Relaxed surfaces of Y4GeS3 (R-3m)

Miller indices refer to the conventional cell with roughly a = 3.9 Å, c = 38.4 Å. A slab's termination, or an adsorbate's site, needn't be the most stable one. Unless it was free, the lattice is the bulk crystal's, which may come from another functional.

A (01-18) slab (4 Ge, 12 S and 16 Y atoms), relaxed in PBEsol:
32
Lattice="3.936 0 0 0 15.6891 0 0 0 23.7476" pbc="T T F"
Ge 0 11.795 7.358
S 0 7.667 7.628
S 0 0.107 7.673
S 0 3.895 7.697
Y 1.968 9.714 7.698
Y 1.968 13.792 7.759
Y 1.968 2.019 7.991
Y 1.968 5.775 7.993
Ge 1.968 9.764 10.432
Y 0 11.76 10.381
S 1.968 13.767 10.434
Y 0 0.025 10.504
Y 0 3.827 10.54
Y 0 7.766 10.503
S 1.968 1.925 10.574
S 1.968 5.778 10.613
S 0 11.776 13.134
Y 1.968 1.841 13.244
Y 1.968 9.789 13.244
Y 1.968 13.727 13.208
S 0 15.629 13.173
S 0 3.787 13.313
Ge 0 7.79 13.316
Y 1.968 5.794 13.367
Y 0 11.779 15.755
Y 0 15.535 15.757
Y 0 3.762 15.989
Y 0 7.841 16.05
S 1.968 1.758 16.075
S 1.968 9.887 16.12
S 1.968 13.659 16.051
Ge 1.968 5.759 16.39

A (0 1 -1 11) slab (5 Ge, 15 S and 20 Y atoms), relaxed in PBEsol with the first 15 atoms held:
40
Lattice="3.936 0 0 1.968 17.8811 0 0 0 27.1508" pbc="T T F"
Y 1.968 9.964 11.508
Ge 3.936 11.937 11.848
Y 1.968 13.91 12.188
S 3.936 15.881 12.525
Y 1.968 17.811 12.823
S 1.968 1.805 13.067
Y 3.936 3.68 13.311
S 1.968 5.61 13.608
Y 3.936 7.581 13.946
Ge 1.968 9.554 14.286
Y 3.936 11.527 14.625
S 1.968 13.498 14.963
Y 3.936 15.428 15.26
S 1.968 17.303 15.504
Y 1.968 1.298 15.749
S 1.968 2.928 7.709
Y 3.936 4.632 8.101
S 1.968 6.618 8.107
Y 3.936 8.434 8.692
S 1.968 10.348 8.673
Y 3.936 12.329 9.136
Ge 1.968 14.401 9.181
Y 3.936 16.294 9.851
S 3.936 0.357 10.088
Y 1.968 2.283 10.299
S 3.936 4.175 10.67
Y 1.968 6.092 10.908
S 3.936 7.997 11.258
S 3.936 3.224 16.026
Y 1.968 5.185 16.411
Ge 3.936 7.19 16.835
Y 1.968 9.224 17.011
S 3.936 11.181 17.48
Y 1.968 13.096 17.517
Y 1.968 16.812 18.029
S 3.936 14.902 18.08
S 1.968 0.735 18.554
Y 3.936 2.631 18.643
Ge 1.968 4.492 19.38
Y 3.936 6.367 19.436

A (01-15) slab (8 Ge, 24 S and 32 Y atoms), relaxed in PBEsol:
64
Lattice="7.8719 0 0 1.968 13.9928 0 0 0 27.7603" pbc="T T F"
S 5.904 3.342 7.733
Y 3.995 1.639 8.324
Y 7.812 1.638 8.323
S 3.935 13.783 8.347
S 7.872 13.751 8.481
Ge 3.937 9.854 8.915
Ge 7.87 9.866 8.913
Y 1.986 11.88 8.92
Y 5.885 11.882 8.917
Y 1.966 7.9 9.62
Y 5.904 7.889 9.602
S 3.915 5.925 9.934
S 7.893 5.922 9.929
Y 5.903 4.08 10.346
Y 1.968 4.077 10.478
S 3.954 2.194 10.87
S 7.854 2.194 10.869
Y 1.968 0.315 11.132
Y 5.903 0.302 11.207
S 1.974 12.381 11.557
S 5.897 12.38 11.556
Y 3.935 10.398 11.886
Y 7.871 10.403 11.883
Ge 1.965 8.463 12.303
Ge 5.905 8.46 12.29
Y 3.939 6.503 12.711
Y 7.868 6.501 12.705
S 1.968 4.548 13.137
S 5.903 4.554 13.119
Y 3.945 2.639 13.513
Y 7.863 2.641 13.513
S 1.967 0.77 13.844
S 5.905 0.767 13.916
Y 1.977 12.89 14.248
Y 5.895 12.892 14.247
S 3.937 10.977 14.642
S 7.872 10.982 14.623
Y 5.901 9.027 15.05
Y 1.972 9.03 15.055
Ge 3.935 7.07 15.471
Ge 7.875 7.068 15.457
Y 1.968 5.128 15.877
Y 5.905 5.132 15.875
S 7.866 3.149 16.203
S 3.943 3.15 16.204
Y 1.969 1.236 16.553
Y 5.904 1.223 16.628
S 1.986 13.337 16.891
S 5.886 13.336 16.89
Y 7.872 11.454 17.282
Y 3.937 11.451 17.414
S 1.947 9.609 17.831
S 5.925 9.605 17.826
Y 7.874 7.631 18.14
Y 3.936 7.642 18.158
Y 3.955 3.649 18.843
Y 7.854 3.651 18.841
Ge 1.97 5.664 18.847
Ge 5.903 5.677 18.845
S 1.968 1.779 19.279
S 5.905 1.748 19.414
Y 2.028 13.892 19.437
Y 5.845 13.892 19.436
S 3.936 12.189 20.027
